Relaxed structures from a DFT study of Mg on Mo's site at the 1/2⟨111⟩ edge dislocation in Mo (Im-3m)

They can include metastable forms and reference structures, such as a clean host or a free molecule. Learned potentials proposed many of the starting structures, and made any amorphous part.

The defect in the dipole's cell (MgMo608), relaxed in PBEsol with the first 430 atoms held:
609
Lattice="39.4671 0 0 0.48 30.9928 -2.5555 0 0 7.6665" pbc="T T T"
Mo 0.737 15.525 -1.279
Mo 19.166 15.548 -1.276
Mo 3.352 15.666 -1.283
Mo 16.553 15.688 -1.271
Mo 5.978 15.79 -1.285
Mo 13.926 15.808 -1.269
Mo 8.623 15.868 -1.281
Mo 11.278 15.875 -1.274
Mo 19.305 20.083 -1.265
Mo 3.249 20.169 -1.292
Mo 16.651 20.191 -1.264
Mo 5.921 20.255 -1.288
Mo 8.605 20.305 -1.281
Mo 11.294 20.31 -1.274
Mo 13.979 20.27 -1.267
Mo 3.116 24.606 -1.279
Mo 16.776 24.633 -1.279
Mo 5.853 24.684 -1.278
Mo 8.585 24.732 -1.278
Mo 11.314 24.739 -1.277
Mo 14.043 24.704 -1.277
Mo 19.711 28.874 -1.284
Mo 2.982 28.958 -1.275
Mo 16.897 29.002 -1.282
Mo 5.782 29.067 -1.276
Mo 8.563 29.141 -1.276
Mo 14.105 29.103 -1.283
Mo 11.332 29.156 -1.281
Mo 7.921 9.15 -0.061
Mo 0.536 0.027 -0.001
Mo 17.433 0.123 -0.001
Mo 3.369 0.162 -0.002
Mo 6.193 0.287 -0.003
Mo 14.602 0.259 -0.001
Mo 8.998 0.365 -0.001
Mo 11.792 0.355 -0.001
Mo 26 4.092 0.002
Mo 28.751 4.053 -0.001
Mo 31.499 4.063 -0.003
Mo 34.255 4.121 -0.004
Mo 23.237 4.174 0.003
Mo 37.024 4.211 -0.005
Mo 0.342 4.321 -0.009
Mo 20.457 4.281 0.006
Mo 3.151 4.448 -0.015
Mo 17.654 4.41 0.012
Mo 6.005 4.602 -0.018
Mo 14.806 4.567 0.015
Mo 11.882 4.737 0
Mo 8.942 4.756 -0.001
Mo 26.061 8.509 -0.007
Mo 28.769 8.474 -0.003
Mo 31.477 8.481 0.001
Mo 34.185 8.527 0.005
Mo 23.36 8.578 -0.009
Mo 36.887 8.604 0.007
Mo 20.668 8.673 -0.008
Mo 39.581 8.703 0.005
Mo 2.783 8.817 0
Mo 17.996 8.785 -0.003
Mo 15.368 8.926 0.015
Mo 5.402 8.957 -0.021
Mo 10.372 9.237 0.008
Mo 28.786 12.909 -0.006
Mo 31.459 12.915 0.003
Mo 26.12 12.958 -0.013
Mo 34.122 12.977 0.009
Mo 23.472 13.054 -0.015
Mo 36.768 13.08 0.011
Mo 20.845 13.179 -0.012
Mo 39.395 13.207 0.009
Mo 2.541 13.349 0.006
Mo 18.233 13.32 -0.008
Mo 5.145 13.5 0.004
Mo 15.631 13.474 -0.004
Mo 7.76 13.626 0.002
Mo 13.021 13.609 -0.001
Mo 10.391 13.67 0
Mo 20.969 17.727 0.007
Mo 39.271 17.75 -0.011
Mo 2.426 17.883 -0.013
Mo 18.353 17.864 0.012
Mo 5.066 17.995 -0.012
Mo 15.719 17.981 0.014
Mo 7.724 18.072 -0.007
Mo 10.396 18.096 0.002
Mo 13.065 18.064 0.01
Mo 2.286 22.367 -0.008
Mo 15.813 22.448 0.007
Mo 18.508 22.36 0.006
Mo 4.986 22.452 -0.007
Mo 7.693 22.509 -0.004
Mo 10.401 22.529 0.001
Mo 13.109 22.507 0.004
Mo 2.124 26.756 0.004
Mo 18.688 26.756 -0.007
Mo 4.898 26.854 0.002
Mo 7.657 26.924 0.001
Mo 10.407 26.95 0
Mo 13.156 26.926 -0.003
Mo 15.914 26.857 -0.004
Mo 21.696 30.924 -0.001
Mo 12.836 9.119 0.058
Mo 4.847 6.682 1.25
Mo 7.726 6.818 1.226
Mo 22.242 2.038 1.281
Mo 36.157 2.006 1.274
Mo 38.969 2.127 1.272
Mo 19.421 2.17 1.283
Mo 2.33 2.26 1.269
Mo 16.58 2.319 1.285
Mo 5.179 2.408 1.269
Mo 8.033 2.543 1.271
Mo 13.721 2.477 1.281
Mo 10.875 2.571 1.279
Mo 25.12 6.316 1.276
Mo 27.85 6.268 1.276
Mo 30.578 6.262 1.276
Mo 33.309 6.298 1.277
Mo 22.385 6.396 1.278
Mo 36.044 6.367 1.277
Mo 19.643 6.496 1.283
Mo 38.785 6.46 1.275
Mo 2.066 6.567 1.267
Mo 16.886 6.612 1.296
Mo 14.068 6.742 1.31
Mo 11.056 6.852 1.3
Mo 27.882 10.699 1.27
Mo 30.571 10.69 1.277
Mo 33.258 10.725 1.284
Mo 22.534 10.842 1.262
Mo 25.2 10.752 1.264
Mo 35.934 10.801 1.29
Mo 38.594 10.906 1.29
Mo 1.764 11.03 1.288
Mo 19.887 10.957 1.265
Mo 17.268 11.093 1.27
Mo 4.369 11.178 1.281
Mo 14.681 11.264 1.281
Mo 6.945 11.353 1.271
Mo 12.107 11.42 1.286
Mo 9.524 11.462 1.274
Mo 22.646 15.356 1.27
Mo 38.463 15.43 1.279
Mo 20.036 15.499 1.276
Mo 1.608 15.573 1.275
Mo 17.425 15.642 1.284
Mo 4.225 15.71 1.271
Mo 6.857 15.822 1.271
Mo 14.804 15.772 1.287
Mo 9.509 15.879 1.276
Mo 12.163 15.86 1.284
Mo 1.477 20.097 1.264
Mo 4.138 20.201 1.263
Mo 14.872 20.248 1.29
Mo 17.538 20.157 1.291
Mo 6.814 20.276 1.27
Mo 9.502 20.311 1.276
Mo 12.19 20.302 1.284
Mo 4.029 24.635 1.277
Mo 17.689 24.604 1.276
Mo 6.765 24.704 1.276
Mo 9.495 24.739 1.278
Mo 12.223 24.732 1.278
Mo 14.953 24.684 1.278
Mo 1.106 28.876 1.282
Mo 3.917 28.997 1.28
Mo 17.833 28.961 1.272
Mo 6.712 29.097 1.28
Mo 12.255 29.145 1.275
Mo 15.033 29.074 1.272
Mo 9.486 29.154 1.278
Mo 37.95 4.246 2.55
Mo 1.275 4.361 2.545
Mo 4.096 4.495 2.539
Mo 6.971 4.659 2.537
Mo 26.964 8.493 2.55
Mo 21.564 8.639 2.547
Mo 24.26 8.552 2.547
Mo 6.254 9.014 2.521
Mo 8.748 9.203 2.507
Mo 27.007 12.936 2.544
Mo 24.353 13.019 2.54
Mo 21.718 13.135 2.542
Mo 19.102 13.271 2.546
Mo 0.676 17.796 2.544
Mo 3.303 17.923 2.542
Mo 5.95 18.025 2.544
Mo 3.185 22.398 2.547
Mo 5.887 22.475 2.549
Mo 19.617 26.718 2.547
Mo 1.48 0.072 2.554
Mo 18.378 0.075 2.554
Mo 4.312 0.206 2.554
Mo 15.544 0.216 2.554
Mo 7.13 0.321 2.553
Mo 12.727 0.331 2.556
Mo 9.93 0.373 2.554
Mo 24.16 4.143 2.558
Mo 26.917 4.074 2.557
Mo 29.666 4.051 2.554
Mo 32.417 4.078 2.552
Mo 35.176 4.148 2.552
Mo 21.386 4.243 2.561
Mo 18.592 4.365 2.566
Mo 15.761 4.51 2.57
Mo 12.871 4.684 2.567
Mo 9.923 4.78 2.555
Mo 29.671 8.472 2.554
Mo 32.38 8.492 2.558
Mo 35.087 8.55 2.561
Mo 37.787 8.635 2.562
Mo 1.008 8.739 2.56
Mo 18.882 8.746 2.551
Mo 3.665 8.86 2.552
Mo 16.235 8.876 2.562
Mo 13.665 9.045 2.599
Mo 11.18 9.222 2.593
Mo 29.677 12.905 2.552
Mo 32.348 12.93 2.561
Mo 35.006 13.008 2.566
Mo 37.646 13.12 2.566
Mo 0.801 13.253 2.564
Mo 3.409 13.399 2.561
Mo 16.498 13.422 2.551
Mo 6.015 13.547 2.559
Mo 13.892 13.569 2.553
Mo 8.635 13.652 2.557
Mo 11.269 13.661 2.556
Mo 19.227 17.82 2.566
Mo 16.6 17.945 2.569
Mo 13.952 18.041 2.567
Mo 8.614 18.086 2.55
Mo 11.287 18.092 2.56
Mo 19.405 22.326 2.561
Mo 16.712 22.421 2.562
Mo 8.596 22.52 2.553
Mo 11.304 22.526 2.557
Mo 14.012 22.491 2.56
Mo 3.05 26.791 2.558
Mo 16.837 26.826 2.55
Mo 5.819 26.882 2.557
Mo 8.574 26.938 2.556
Mo 11.323 26.948 2.554
Mo 14.074 26.907 2.552
Mo 39.539 30.976 2.555
Mo 23.177 1.997 3.836
Mo 37.092 2.045 3.829
Mo 20.364 2.124 3.837
Mo 0.443 2.17 3.827
Mo 3.277 2.308 3.824
Mo 17.53 2.267 3.84
Mo 14.674 2.425 3.839
Mo 6.132 2.458 3.825
Mo 8.98 2.568 3.826
Mo 11.822 2.555 3.837
Mo 26.031 6.296 3.831
Mo 28.759 6.262 3.831
Mo 31.488 6.269 3.831
Mo 34.22 6.318 3.832
Mo 23.297 6.366 3.832
Mo 36.957 6.397 3.832
Mo 0.233 6.494 3.828
Mo 20.558 6.461 3.835
Mo 2.987 6.605 3.816
Mo 17.809 6.572 3.845
Mo 5.788 6.724 3.801
Mo 8.73 6.847 3.791
Mo 26.093 10.73 3.821
Mo 28.778 10.691 3.827
Mo 31.467 10.697 3.834
Mo 34.152 10.747 3.842
Mo 23.421 10.809 3.817
Mo 36.823 10.834 3.845
Mo 20.767 10.916 3.819
Mo 39.476 10.945 3.845
Mo 18.138 11.045 3.824
Mo 2.636 11.076 3.842
Mo 5.231 11.236 3.833
Mo 15.54 11.203 3.832
Mo 7.805 11.399 3.826
Mo 12.967 11.376 3.841
Mo 10.387 11.468 3.835
Mo 23.518 15.311 3.824
Mo 36.719 15.337 3.837
Mo 20.905 15.451 3.829
Mo 39.334 15.478 3.833
Mo 2.48 15.62 3.828
Mo 18.296 15.595 3.837
Mo 15.679 15.732 3.841
Mo 5.101 15.752 3.825
Mo 7.739 15.848 3.828
Mo 13.045 15.837 3.841
Mo 10.394 15.881 3.835
Mo 2.362 20.134 3.819
Mo 18.423 20.121 3.846
Mo 5.028 20.23 3.821
Mo 15.762 20.221 3.846
Mo 7.709 20.293 3.827
Mo 10.398 20.313 3.834
Mo 13.085 20.288 3.841
Mo 2.202 24.575 3.833
Mo 18.602 24.572 3.83
Mo 4.942 24.661 3.832
Mo 7.675 24.72 3.832
Mo 10.405 24.741 3.833
Mo 13.133 24.72 3.833
Mo 15.864 24.66 3.832
Mo 2.045 28.918 3.836
Mo 18.771 28.919 3.827
Mo 4.851 29.034 3.835
Mo 15.964 29.04 3.828
Mo 7.638 29.122 3.835
Mo 13.179 29.128 3.829
Mo 10.409 29.159 3.832
Mo 15.018 6.695 3.86
Mo 12.106 6.833 3.881
Mo 19.324 0.027 5.11
Mo 2.425 0.117 5.11
Mo 5.254 0.248 5.109
Mo 16.488 0.17 5.109
Mo 8.065 0.348 5.109
Mo 13.663 0.298 5.111
Mo 10.86 0.369 5.109
Mo 25.081 4.116 5.113
Mo 27.834 4.061 5.111
Mo 30.582 4.054 5.108
Mo 33.335 4.097 5.107
Mo 22.313 4.207 5.115
Mo 36.099 4.179 5.106
Mo 19.526 4.322 5.119
Mo 38.878 4.283 5.103
Mo 2.211 4.403 5.099
Mo 5.047 4.546 5.093
Mo 16.71 4.458 5.126
Mo 13.843 4.626 5.127
Mo 7.948 4.712 5.099
Mo 10.895 4.772 5.108
Mo 25.16 8.528 5.103
Mo 27.866 8.482 5.106
Mo 30.574 8.474 5.11
Mo 33.283 8.508 5.114
Mo 22.462 8.607 5.102
Mo 35.988 8.576 5.117
Mo 19.774 8.708 5.104
Mo 38.685 8.668 5.117
Mo 1.898 8.776 5.114
Mo 17.114 8.829 5.112
Mo 4.54 8.907 5.101
Mo 14.512 8.981 5.139
Mo 7.095 9.082 5.061
Mo 9.574 9.234 5.087
Mo 27.895 12.919 5.101
Mo 30.568 12.907 5.111
Mo 25.235 12.986 5.096
Mo 33.236 12.951 5.118
Mo 35.888 13.042 5.121
Mo 22.594 13.093 5.096
Mo 19.972 13.224 5.099
Mo 38.521 13.163 5.121
Mo 1.672 13.3 5.119
Mo 4.277 13.45 5.115
Mo 17.365 13.37 5.104
Mo 14.762 13.523 5.107
Mo 6.886 13.59 5.114
Mo 12.146 13.64 5.111
Mo 9.513 13.667 5.112
Mo 1.55 17.84 5.099
Mo 20.099 17.774 5.12
Mo 17.478 17.906 5.124
Mo 4.184 17.96 5.098
Mo 14.837 18.013 5.123
Mo 6.836 18.051 5.101
Mo 9.504 18.094 5.109
Mo 12.177 18.081 5.118
Mo 1.388 22.334 5.103
Mo 4.085 22.426 5.103
Mo 17.611 22.392 5.118
Mo 6.79 22.494 5.105
Mo 9.499 22.527 5.11
Mo 12.207 22.519 5.113
Mo 14.913 22.471 5.117
Mo 3.974 26.824 5.113
Mo 17.761 26.792 5.105
Mo 6.739 26.905 5.112
Mo 9.491 26.947 5.111
Mo 12.239 26.94 5.108
Mo 14.993 26.884 5.107
Mo 20.75 30.972 5.11
Mo 12.011 9.179 5.168
Mo 6.746 6.771 6.35
Mo 21.304 2.08 6.392
Mo 38.03 2.085 6.383
Mo 1.385 2.214 6.382
Mo 18.477 2.218 6.394
Mo 4.227 2.357 6.38
Mo 15.628 2.372 6.396
Mo 7.084 2.505 6.384
Mo 12.77 2.521 6.391
Mo 9.927 2.575 6.386
Mo 24.209 6.34 6.387
Mo 26.94 6.28 6.386
Mo 29.668 6.26 6.387
Mo 32.398 6.281 6.387
Mo 35.132 6.341 6.387
Mo 21.472 6.427 6.389
Mo 37.871 6.428 6.387
Mo 1.149 6.53 6.381
Mo 18.727 6.533 6.397
Mo 3.913 6.644 6.367
Mo 15.956 6.653 6.412
Mo 13.098 6.794 6.433
Mo 9.837 6.851 6.375
Mo 26.987 10.712 6.378
Mo 29.674 10.688 6.385
Mo 32.363 10.709 6.392
Mo 24.31 10.779 6.374
Mo 35.044 10.772 6.399
Mo 21.649 10.878 6.373
Mo 37.71 10.868 6.401
Mo 0.888 10.987 6.401
Mo 19.011 11 6.377
Mo 3.505 11.125 6.396
Mo 16.403 11.146 6.383
Mo 6.089 11.297 6.385
Mo 13.826 11.325 6.396
Mo 8.665 11.438 6.381
Mo 11.248 11.452 6.396
Mo 21.775 15.403 6.383
Mo 37.592 15.383 6.391
Mo 29.691 19.522 -1.284
Mo 27.109 19.627 -1.292
Mo 32.277 19.589 -1.267
Mo 24.534 19.799 -1.278
Mo 34.847 19.762 -1.277
Mo 37.441 19.924 -1.288
Mo 21.935 19.953 -1.27
Mo 0.597 20.058 -1.292
Mo 27.928 24.184 -1.332
Mo 25.037 24.306 -1.302
Mo 22.26 24.427 -1.294
Mo 37.091 24.396 -1.265
Mo 19.513 24.537 -1.282
Mo 39.841 24.509 -1.275
Mo 28.243 28.446 -1.286
Mo 31.101 28.432 -1.267
Mo 33.936 28.537 -1.273
Mo 25.388 28.586 -1.289
Mo 22.539 28.736 -1.287
Mo 36.801 28.698 -1.269
Mo 39.631 28.832 -1.274
Mo 31.388 24.111 -1.174
Mo 34.295 24.275 -1.244
Mo 28.898 21.763 -0.056
Mo 28.802 17.335 -0.001
Mo 31.439 17.342 -0.002
Mo 26.178 17.431 0
Mo 34.062 17.449 -0.004
Mo 23.574 17.579 0.003
Mo 36.665 17.601 -0.007
Mo 26.414 21.963 -0.035
Mo 33.827 21.983 0.027
Mo 23.836 22.123 -0.006
Mo 36.415 22.139 0.001
Mo 21.19 22.251 0.002
Mo 39.067 22.263 -0.006
Mo 30.142 26.2 -0.002
Mo 27.165 26.33 -0.014
Mo 33.118 26.341 0.011
Mo 24.298 26.499 -0.018
Mo 35.982 26.51 0.013
Mo 21.477 26.635 -0.013
Mo 38.801 26.642 0.009
Mo 30.144 30.619 -0.002
Mo 27.342 30.681 0
Mo 32.947 30.686 -0.003
Mo 24.527 30.787 -0.001
Mo 35.763 30.796 -0.001
Mo 38.597 30.932 -0.001
Mo 31.339 21.777 0.058
Mo 28.904 24.107 1.169
Mo 25.98 24.263 1.238
Mo 30.586 1.849 1.274
Mo 25.038 1.93 1.279
Mo 27.82 1.857 1.279
Mo 33.36 1.902 1.275
Mo 27.908 15.139 1.269
Mo 30.564 15.119 1.277
Mo 25.268 15.228 1.266
Mo 33.215 15.178 1.285
Mo 35.847 15.291 1.284
Mo 30.55 19.525 1.28
Mo 27.964 19.575 1.264
Mo 33.131 19.645 1.288
Mo 25.394 19.741 1.272
Mo 35.708 19.82 1.273
Mo 22.804 19.905 1.283
Mo 20.185 20.042 1.289
Mo 38.311 19.971 1.266
Mo 32.356 24.192 1.327
Mo 35.236 24.317 1.297
Mo 23.178 24.386 1.26
Mo 38.009 24.436 1.289
Mo 1.29 24.542 1.278
Mo 20.429 24.502 1.27
Mo 29.184 28.429 1.265
Mo 26.349 28.527 1.27
Mo 32.042 28.452 1.284
Mo 34.897 28.596 1.286
Mo 23.484 28.688 1.267
Mo 37.746 28.744 1.284
Mo 20.651 28.829 1.27
Mo 37.534 17.651 2.547
Mo 29.706 21.72 2.537
Mo 27.248 21.898 2.503
Mo 24.708 22.071 2.539
Mo 0.493 22.3 2.548
Mo 28.18 26.257 2.547
Mo 31.164 26.315 2.509
Mo 25.244 26.448 2.531
Mo 22.416 26.591 2.542
Mo 29.681 17.326 2.555
Mo 27.049 17.39 2.554
Mo 32.315 17.37 2.553
Mo 24.441 17.526 2.557
Mo 34.93 17.499 2.55
Mo 21.839 17.679 2.562
Mo 32.162 21.849 2.611
Mo 34.679 22.037 2.57
Mo 22.076 22.213 2.558
Mo 37.293 22.185 2.554
Mo 34.078 26.402 2.574
Mo 36.925 26.555 2.569
Mo 39.733 26.682 2.562
Mo 28.281 30.647 2.553
Mo 31.075 30.631 2.555
Mo 25.466 30.746 2.555
Mo 33.878 30.712 2.554
Mo 36.707 30.842 2.554
Mo 22.638 30.879 2.555
Mo 28.744 1.847 3.834
Mo 25.971 1.896 3.834
Mo 31.51 1.86 3.83
Mo 34.293 1.936 3.831
Mo 28.793 15.123 3.827
Mo 31.449 15.13 3.836
Mo 26.145 15.192 3.823
Mo 34.096 15.211 3.84
Mo 28.822 19.543 3.819
Mo 31.419 19.551 3.844
Mo 26.25 19.678 3.824
Mo 33.99 19.697 3.838
Mo 23.671 19.853 3.836
Mo 36.573 19.874 3.826
Mo 21.062 19.998 3.843
Mo 39.187 20.015 3.82
Mg 30.15 24.126 3.829
Mo 26.914 24.215 3.783
Mo 24.114 24.348 3.808
Mo 21.342 24.464 3.824
Mo 38.928 24.473 3.838
Mo 30.142 28.43 3.833
Mo 27.289 28.49 3.815
Mo 32.996 28.499 3.849
Mo 24.437 28.636 3.822
Mo 35.848 28.647 3.841
Mo 21.593 28.783 3.825
Mo 38.69 28.789 3.839
Mo 33.365 24.226 3.877
Mo 36.156 24.359 3.853
Mo 30.56 17.328 5.108
Mo 27.926 17.358 5.11
Mo 33.191 17.405 5.108
Mo 25.31 17.478 5.112
Mo 35.799 17.548 5.105
Mo 22.707 17.628 5.116
Mo 38.402 17.701 5.102
Mo 30.528 21.724 5.135
Mo 28.076 21.832 5.054
Mo 25.566 22.019 5.089
Mo 35.541 22.088 5.121
Mo 22.961 22.17 5.108
Mo 38.179 22.227 5.105
Mo 20.299 22.289 5.116
Mo 32.105 26.265 5.117
Mo 26.204 26.39 5.088
Mo 23.354 26.545 5.093
Mo 35.037 26.461 5.132
Mo 37.862 26.599 5.12
Mo 1.197 26.72 5.116
Mo 20.545 26.677 5.101
Mo 29.213 30.629 5.108
Mo 26.41 30.704 5.11
Mo 32.007 30.651 5.111
Mo 23.582 30.834 5.11
Mo 34.823 30.755 5.11
Mo 37.65 30.886 5.11
Mo 32.991 21.918 5.157
Mo 29.121 26.309 5.154
Mo 29.665 1.842 6.388
Mo 26.895 1.874 6.391
Mo 32.436 1.879 6.385
Mo 24.111 1.962 6.39
Mo 35.221 1.968 6.386
Mo 29.678 15.117 6.385
Mo 27.026 15.163 6.378
Mo 32.333 15.15 6.393
Mo 34.972 15.248 6.396
Mo 24.392 15.267 6.379
